Relaxed structures from a DFT study of these cases:
- butyltrihydroxysilane adsorbed on bare TiN(100)
- the reaction Si(nBu)(OH)3 → C4H11O3Si* + H* (by O-H scission, with the H going to the surface's N; Si(nBu)(OH)3 = butyltrihydroxysilane) on bare TiN(100)
- the reaction Si(nBu)(OH)3 → Si(nBu)(OH)2* + OH* (Si(nBu)(OH)3 = butyltrihydroxysilane) on bare TiN(100)

They can include metastable forms and reference structures, such as a clean host or a free molecule. Learned potentials proposed many of the starting structures, and made any amorphous part.

A slab (C4H12N52O3SiTi52), relaxed in r2SCAN+rVV10 with the first 52 atoms held:
124
Lattice="10.77 0 0 0 10.77 0 0 0 30" pbc="T T F"
N 0 0 6
Ti 2.071 0.414 6
N 4.142 0.828 6
Ti 6.214 1.243 6
N 8.285 1.657 6
Ti 10.356 2.071 6
N 1.657 2.485 6
Ti 3.728 2.9 6
N 5.799 3.314 6
Ti 7.87 3.728 6
N 9.942 4.142 6
Ti 1.243 4.557 6
N 3.314 4.971 6
Ti 5.385 5.385 6
N 7.456 5.799 6
Ti 9.527 6.214 6
N 0.828 6.628 6
Ti 2.9 7.042 6
N 4.971 7.456 6
Ti 7.042 7.87 6
N 9.113 8.285 6
Ti 0.414 8.699 6
N 2.485 9.113 6
Ti 4.557 9.527 6
N 6.628 9.942 6
Ti 8.699 10.356 6
Ti 0 0 8.112
N 2.071 0.414 8.112
Ti 4.142 0.828 8.112
N 6.214 1.243 8.112
Ti 8.285 1.657 8.112
N 10.356 2.071 8.112
Ti 1.657 2.485 8.112
N 3.728 2.9 8.112
Ti 5.799 3.314 8.112
N 7.87 3.728 8.112
Ti 9.942 4.142 8.112
N 1.243 4.557 8.112
Ti 3.314 4.971 8.112
N 5.385 5.385 8.112
Ti 7.456 5.799 8.112
N 9.527 6.214 8.112
Ti 0.828 6.628 8.112
N 2.9 7.042 8.112
Ti 4.971 7.456 8.112
N 7.042 7.87 8.112
Ti 9.113 8.285 8.112
N 0.414 8.699 8.112
Ti 2.485 9.113 8.112
N 4.557 9.527 8.112
Ti 6.628 9.942 8.112
N 8.699 10.356 8.112
Ti 2.059 0.394 10.249
N 4.14 0.83 10.231
Ti 6.215 1.249 10.212
N 8.288 1.654 10.236
Ti 10.361 2.052 10.237
N 1.656 2.484 10.243
Ti 3.726 2.896 10.217
N 5.799 3.315 10.23
Ti 7.871 3.732 10.211
N 9.942 4.142 10.24
Ti 1.239 4.572 10.239
N 3.309 4.973 10.24
Ti 5.378 5.378 10.209
N 7.459 5.798 10.232
Ti 9.541 6.24 10.229
Ti 2.87 7.053 10.242
N 4.972 7.454 10.232
Ti 7.07 7.872 10.219
N 2.482 9.111 10.214
Ti 4.542 9.528 10.222
N 6.633 9.943 10.228
Ti 8.729 10.34 10.224
N 0.824 6.631 10.265
N 9.12 8.287 10.264
Ti 0.413 8.698 10.3
N 0.004 10.766 10.265
Ti 4.159 0.864 12.23
Ti 8.259 1.67 12.226
Ti 1.669 2.506 12.24
Ti 5.798 3.317 12.224
Ti 9.93 4.108 12.232
Ti 3.33 4.97 12.236
Ti 7.453 5.765 12.218
Ti 5 7.43 12.214
Ti 2.629 9.14 12.233
Ti 6.607 9.965 12.211
Ti 10.731 0.102 12.316
Ti 0.821 6.52 12.309
N 8.679 10.369 12.339
N 2.085 0.427 12.381
N 6.216 1.253 12.375
N 10.345 2.08 12.414
N 3.734 2.905 12.389
N 7.862 3.725 12.384
N 1.245 4.544 12.413
N 5.384 5.377 12.382
N 9.512 6.193 12.35
N 2.917 7.036 12.381
N 7.005 7.856 12.364
Ti 8.961 8.257 12.394
N 4.594 9.538 12.363
N 0.467 8.704 12.504
Si 0.774 8.795 14.213
H 3.347 9.287 14.256
O 8.837 8.251 14.434
H 7.938 8.074 14.721
H 9.69 9.749 14.726
O 10.617 10.096 14.677
H 10.217 7.213 14.798
O 0.434 7.269 14.763
H 5.085 10.434 14.778
C 2.481 9.167 14.927
H 4.469 1.315 14.979
H 2.11 0.495 15.294
C 4.837 0.431 15.517
H 2.726 8.259 15.49
C 2.448 10.391 15.86
H 5.768 0.72 16.008
C 3.793 10.706 16.509
H 1.695 10.228 16.635
H 4.169 9.819 17.031
H 3.638 0.701 17.276

A slab (C4H12N52O3SiTi52), relaxed in r2SCAN+rVV10 with the first 52 atoms held:
124
Lattice="10.77 0 0 0 10.77 0 0 0 30" pbc="T T F"
N 0 0 6
Ti 2.071 0.414 6
N 4.142 0.828 6
Ti 6.214 1.243 6
N 8.285 1.657 6
Ti 10.356 2.071 6
N 1.657 2.485 6
Ti 3.728 2.9 6
N 5.799 3.314 6
Ti 7.87 3.728 6
N 9.942 4.142 6
Ti 1.243 4.557 6
N 3.314 4.971 6
Ti 5.385 5.385 6
N 7.456 5.799 6
Ti 9.527 6.214 6
N 0.828 6.628 6
Ti 2.9 7.042 6
N 4.971 7.456 6
Ti 7.042 7.87 6
N 9.113 8.285 6
Ti 0.414 8.699 6
N 2.485 9.113 6
Ti 4.557 9.527 6
N 6.628 9.942 6
Ti 8.699 10.356 6
Ti 0 0 8.112
N 2.071 0.414 8.112
Ti 4.142 0.828 8.112
N 6.214 1.243 8.112
Ti 8.285 1.657 8.112
N 10.356 2.071 8.112
Ti 1.657 2.485 8.112
N 3.728 2.9 8.112
Ti 5.799 3.314 8.112
N 7.87 3.728 8.112
Ti 9.942 4.142 8.112
N 1.243 4.557 8.112
Ti 3.314 4.971 8.112
N 5.385 5.385 8.112
Ti 7.456 5.799 8.112
N 9.527 6.214 8.112
Ti 0.828 6.628 8.112
N 2.9 7.042 8.112
Ti 4.971 7.456 8.112
N 7.042 7.87 8.112
Ti 9.113 8.285 8.112
N 0.414 8.699 8.112
Ti 2.485 9.113 8.112
N 4.557 9.527 8.112
Ti 6.628 9.942 8.112
N 8.699 10.356 8.112
N 0.001 0.002 10.236
Ti 6.194 1.24 10.233
N 8.284 1.659 10.235
Ti 10.381 2.069 10.234
Ti 3.713 2.875 10.237
N 5.795 3.313 10.238
Ti 7.873 3.731 10.213
N 9.943 4.141 10.236
Ti 1.248 4.541 10.224
N 3.315 4.97 10.236
Ti 5.389 5.382 10.214
N 7.456 5.799 10.233
Ti 9.524 6.214 10.214
N 0.828 6.625 10.235
Ti 2.897 7.06 10.226
N 4.97 7.459 10.236
Ti 7.039 7.868 10.214
N 9.116 8.286 10.235
Ti 0.433 8.712 10.235
N 2.484 9.119 10.25
Ti 4.533 9.542 10.238
N 6.625 9.941 10.236
Ti 8.706 10.358 10.223
Ti 2.073 0.413 10.259
N 4.138 0.826 10.254
N 1.661 2.48 10.255
Ti 8.258 1.67 12.226
Ti 5.808 3.337 12.229
Ti 9.92 4.145 12.23
Ti 3.33 4.998 12.223
Ti 7.457 5.801 12.229
Ti 0.814 6.6 12.224
Ti 4.994 7.453 12.229
Ti 9.108 8.264 12.225
Ti 6.655 9.929 12.226
Ti 10.665 10.761 12.231
Ti 4.25 0.848 12.31
Ti 1.629 2.595 12.325
Ti 2.506 8.998 12.316
N 6.226 1.249 12.406
N 10.336 2.077 12.369
N 3.747 2.919 12.355
N 7.869 3.736 12.386
N 1.235 4.572 12.396
N 5.393 5.387 12.385
N 9.521 6.213 12.387
N 2.908 7.024 12.401
N 7.046 7.865 12.39
N 0.398 8.688 12.371
N 4.58 9.52 12.358
N 8.691 10.351 12.388
N 2.03 0.398 12.518
Si 2.119 0.411 14.287
O 1.883 2.201 14.403
O 2.513 9.41 14.414
O 3.796 0.704 14.593
H 2.714 2.63 14.63
H 10.523 0.812 14.79
H 1.822 8.9 14.845
H 4.237 10.649 14.826
H 10.528 9.012 14.986
H 8.005 9.565 15.092
C 0.525 0.246 15.337
H 8.394 0.479 15.429
C 10.738 9.682 15.834
C 8.241 10.272 15.894
H 0.712 0.898 16.201
H 0.723 9.18 16.452
H 7.367 10.35 16.543
C 9.465 9.813 16.677
H 9.248 8.846 17.14
H 9.659 10.512 17.499
